Relaxed structures: P63/mmc Sm(0001) on C2/m TaAs2(100)

14 cells of Sm(0001) on 6 of TaAs2(100), with [7-5-20] along [031]; the film is strained by +2.2% and −2.7% in the plane and +0.2% along its normal. The learned potential PET-MAD placed the film on the substrate, for up to three pairs of terminations. DFT then relaxed up to 6 Å on each side of the interface, with the rest of the substrate held and the rest of the film rigid, and the same atoms of each slab alone.

The interface (As72Sm56Ta36), relaxed in r2SCAN+rVV10:
164
Lattice="10.2184 7.7801 0 -10.2184 7.7801 0 0 0 34.56" pbc="T T F"
As -6.808 5.865 6.656
As -3.402 5.865 6.656
As 0.004 5.865 6.656
As 3.41 5.865 6.656
As 6.816 5.865 6.656
As 0.004 13.645 6.656
As -1.698 2.579 6.941
As 1.708 2.579 6.941
As -5.105 10.359 6.941
As -1.698 10.359 6.941
As 1.708 10.359 6.941
As 5.114 10.359 6.941
Ta -8.512 7.695 7.245
Ta -5.106 7.695 7.245
Ta -1.7 7.695 7.245
Ta 1.707 7.695 7.245
Ta 5.113 7.695 7.245
Ta 8.519 7.695 7.245
Ta -3.404 3.839 8.567
Ta 0.002 3.839 8.567
Ta 3.408 3.839 8.567
Ta -3.404 11.619 8.567
Ta 0.002 11.619 8.567
Ta 3.408 11.619 8.567
As 0.003 1.185 8.771
As -6.809 8.965 8.771
As -3.403 8.965 8.771
As 0.003 8.965 8.771
As 3.409 8.965 8.771
As 6.815 8.965 8.771
As -5.106 5.897 9.162
As -1.7 5.897 9.162
As 1.707 5.897 9.162
As 5.113 5.897 9.162
As -1.7 13.678 9.162
As 1.707 13.678 9.162
As -1.7 3.361 10.637
As 1.706 3.361 10.637
As -5.106 11.141 10.637
As -1.7 11.141 10.637
As 1.706 11.141 10.637
As 5.112 11.141 10.637
As 0.003 0.305 11.075
As -6.809 8.085 11.075
As -3.403 8.085 11.075
As 0.003 8.085 11.075
As 3.409 8.085 11.075
As 6.815 8.085 11.075
Ta -6.81 5.419 11.186
Ta -3.404 5.419 11.186
Ta 0.002 5.419 11.186
Ta 3.408 5.419 11.186
Ta 6.814 5.419 11.186
Ta 0.002 13.199 11.186
Ta -1.678 1.542 12.71
Ta 1.706 1.531 12.7
Ta -5.114 9.303 12.696
Ta -1.717 9.311 12.7
Ta 1.687 9.317 12.704
Ta 5.123 9.332 12.691
As -8.517 6.621 12.814
As -5.107 6.621 12.802
As -1.706 6.633 12.807
As 1.699 6.632 12.815
As 8.523 6.632 12.813
As 5.118 6.651 12.797
As -3.381 3.59 13.23
As 0.034 3.595 13.237
As 3.427 3.594 13.213
As -3.413 11.365 13.217
As -0.03 11.357 13.235
As 3.388 11.361 13.235
As -6.788 8.791 14.745
As -3.448 8.809 14.746
As -0.06 8.819 14.744
As 3.397 8.84 14.692
As 6.855 8.878 14.725
As 0.062 1.061 14.783
As -5.141 5.665 15.014
As -1.773 5.711 15.048
As 1.642 13.46 15.044
As 1.681 5.771 15.092
As 5.158 5.817 15.054
As -1.689 13.511 15.06
Ta -1.617 3.099 15.338
Ta 1.798 3.111 15.294
Ta 1.633 10.831 15.346
Ta 5.104 10.845 15.328
Ta -5.098 10.91 15.272
Ta -1.764 10.858 15.343
Ta -6.847 6.741 16.615
Ta -0.178 6.912 16.644
Ta 3.409 7.051 16.587
Ta 6.91 7.062 16.618
Ta -3.51 6.835 16.657
Ta -0.001 14.678 16.662
As -3.31 4.112 17.008
As 3.496 4.383 17.024
As -3.495 12.214 17.022
As 0.284 4.26 17.07
As -5.236 8.777 17.092
As 3.372 11.749 17.098
As -0.099 11.968 17.082
As -8.392 8.737 17.276
As 1.563 8.696 17.332
As -1.927 8.797 17.271
As 8.659 8.87 17.454
As 5.162 8.625 17.596
Sm -3.909 10.243 19.02
Sm 2.275 3.02 19.191
Sm -1.395 3.758 19.184
Sm -4.958 4.582 19.16
Sm 4.883 5.873 19.165
Sm -0.221 9.854 19.222
Sm 1.712 12.847 19.169
Sm -1.814 13.307 19.175
Sm 1.226 6.367 19.367
Sm 3.294 9.415 19.489
Sm -6.186 7.711 19.608
Sm 0.329 0.404 19.683
Sm -2.427 7.104 19.704
Sm 6.91 8.799 19.798
Sm -2.07 11.015 22.225
Sm 4.474 3.796 22.273
Sm 0.786 4.386 22.318
Sm -2.86 4.9 22.338
Sm 3.113 7.161 22.316
Sm -6.506 5.534 22.372
Sm 6.674 6.542 22.393
Sm -0.484 7.733 22.375
Sm -4.211 8.322 22.443
Sm 1.576 10.537 22.39
Sm 0.059 13.813 22.386
Sm -1.323 1.66 22.506
Sm -7.883 8.882 22.461
Sm 5.176 10.033 22.472
Sm 0.308 0.383 25.304
Sm 2.498 3.162 25.304
Sm -1.152 3.717 25.304
Sm -4.801 4.273 25.304
Sm 4.687 5.94 25.304
Sm 1.038 6.496 25.304
Sm -2.612 7.052 25.304
Sm -6.261 7.607 25.304
Sm 6.877 8.719 25.304
Sm 3.227 9.275 25.304
Sm -0.422 9.83 25.304
Sm -4.071 10.386 25.304
Sm 1.768 12.609 25.304
Sm -1.882 13.165 25.304
Sm 0.517 2.47 28.09
Sm -3.132 3.026 28.09
Sm 2.707 5.249 28.09
Sm -0.942 5.804 28.09
Sm -4.592 6.36 28.09
Sm -8.241 6.916 28.09
Sm 8.546 7.472 28.09
Sm 4.897 8.027 28.09
Sm 1.247 8.583 28.09
Sm -2.402 9.139 28.09
Sm -6.051 9.694 28.09
Sm 3.437 11.362 28.09
Sm -0.212 11.917 28.09
Sm -3.862 12.473 28.09

The strained slab of P63/mmc Sm(0001) alone (Sm56), relaxed in r2SCAN+rVV10:
56
Lattice="10.2184 7.7801 0 -10.2184 7.7801 0 0 0 21.6" pbc="T T F"
Sm 1.806 12.617 6.45
Sm 0.345 0.392 6.453
Sm 2.536 3.17 6.451
Sm -1.114 3.726 6.451
Sm -4.763 4.282 6.45
Sm 4.725 5.949 6.452
Sm 1.075 6.505 6.452
Sm -2.574 7.06 6.452
Sm -6.224 7.616 6.453
Sm 6.915 8.728 6.452
Sm 3.265 9.283 6.452
Sm -0.384 9.839 6.452
Sm -4.033 10.395 6.452
Sm -1.844 13.173 6.45
Sm -1.307 1.624 9.245
Sm 4.532 3.847 9.245
Sm 0.883 4.403 9.245
Sm -2.767 4.959 9.245
Sm -6.416 5.514 9.244
Sm 6.722 6.626 9.244
Sm 3.072 7.182 9.245
Sm -0.577 7.737 9.245
Sm -4.227 8.293 9.245
Sm -7.876 8.849 9.245
Sm 5.262 9.96 9.245
Sm 1.613 10.516 9.245
Sm -2.037 11.072 9.245
Sm 0.153 13.85 9.244
Sm 0.354 0.393 12.249
Sm 2.543 3.171 12.249
Sm -1.106 3.727 12.249
Sm -4.755 4.283 12.249
Sm 4.733 5.95 12.249
Sm 1.084 6.505 12.249
Sm -2.566 7.061 12.249
Sm -6.215 7.617 12.249
Sm 6.923 8.728 12.249
Sm 3.273 9.284 12.249
Sm -0.376 9.84 12.249
Sm -4.025 10.396 12.249
Sm 1.814 12.618 12.249
Sm -1.836 13.174 12.249
Sm 0.564 2.48 15.034
Sm -3.086 3.035 15.034
Sm 2.753 5.258 15.034
Sm -0.896 5.814 15.034
Sm -4.546 6.37 15.034
Sm -8.195 6.925 15.034
Sm 8.592 7.481 15.034
Sm 4.943 8.037 15.034
Sm 1.293 8.592 15.034
Sm -2.356 9.148 15.034
Sm -6.005 9.704 15.034
Sm 3.483 11.371 15.034
Sm -0.166 11.927 15.034
Sm -3.816 12.483 15.034
